Relaxed crystal structures

Al5BiSb4 (R3m), relaxed in HSE06+D3:
{"group": "R3m", "cell": {"a": 4.325, "c": 52.994}, "sites": [["Bi", "3a", 0, 0, 0], ["Al", "3a", 0, 0, 0.0509], ["Sb", "3a", 0, 0, 0.1995], ["Al", "3a", 0, 0, 0.2493], ["Sb", "3a", 0, 0, 0.4006], ["Al", "3a", 0, 0, 0.4504], ["Sb", "3a", 0, 0, 0.5989], ["Al", "3a", 0, 0, 0.6487], ["Sb", "3a", 0, 0, 0.8], ["Al", "3a", 0, 0, 0.8498]]}

In2Al3BiSb4 (R3m), relaxed in HSE06+D3:
{"group": "R3m", "cell": {"a": 4.424, "c": 54.29}, "sites": [["Bi", "3a", 0, 0, 0], ["Al", "3a", 0, 0, 0.0499], ["Sb", "3a", 0, 0, 0.2047], ["Al", "3a", 0, 0, 0.2531], ["Sb", "3a", 0, 0, 0.3981], ["In", "3a", 0, 0, 0.4495], ["Sb", "3a", 0, 0, 0.6014], ["Al", "3a", 0, 0, 0.65], ["Sb", "3a", 0, 0, 0.8016], ["In", "3a", 0, 0, 0.8526]]}

In3Al2BiSb4 (R3m), relaxed in HSE06+D3:
{"group": "R3m", "cell": {"a": 4.475, "c": 54.921}, "sites": [["Bi", "3a", 0, 0, 0], ["Al", "3a", 0, 0, 0.0494], ["Sb", "3a", 0, 0, 0.201], ["In", "3a", 0, 0, 0.2516], ["Sb", "3a", 0, 0, 0.397], ["In", "3a", 0, 0, 0.4479], ["Sb", "3a", 0, 0, 0.6029], ["Al", "3a", 0, 0, 0.6508], ["Sb", "3a", 0, 0, 0.7992], ["In", "3a", 0, 0, 0.8498]]}

InAl4BiSb4 (R3m), relaxed in HSE06+D3:
{"group": "R3m", "cell": {"a": 4.369, "c": 53.75}, "sites": [["Bi", "3a", 0, 0, 0], ["Al", "3a", 0, 0, 0.05], ["Sb", "3a", 0, 0, 0.1952], ["Al", "3a", 0, 0, 0.2444], ["Sb", "3a", 0, 0, 0.3989], ["Al", "3a", 0, 0, 0.448], ["Sb", "3a", 0, 0, 0.5932], ["In", "3a", 0, 0, 0.6449], ["Sb", "3a", 0, 0, 0.7971], ["Al", "3a", 0, 0, 0.8462]]}

In3Al2BiSb4 (R3m), relaxed in r2SCAN+rVV10:
{"group": "R3m", "cell": {"a": 4.527, "c": 55.66}, "sites": [["Bi", "3a", 0, 0, 0], ["Al", "3a", 0, 0, 0.0494], ["Sb", "3a", 0, 0, 0.7304], ["In", "3a", 0, 0, 0.7814], ["Sb", "3a", 0, 0, 0.1327], ["In", "3a", 0, 0, 0.1832], ["Sb", "3a", 0, 0, 0.5343], ["In", "3a", 0, 0, 0.585], ["Sb", "3a", 0, 0, 0.2696], ["Al", "3a", 0, 0, 0.3173]]}
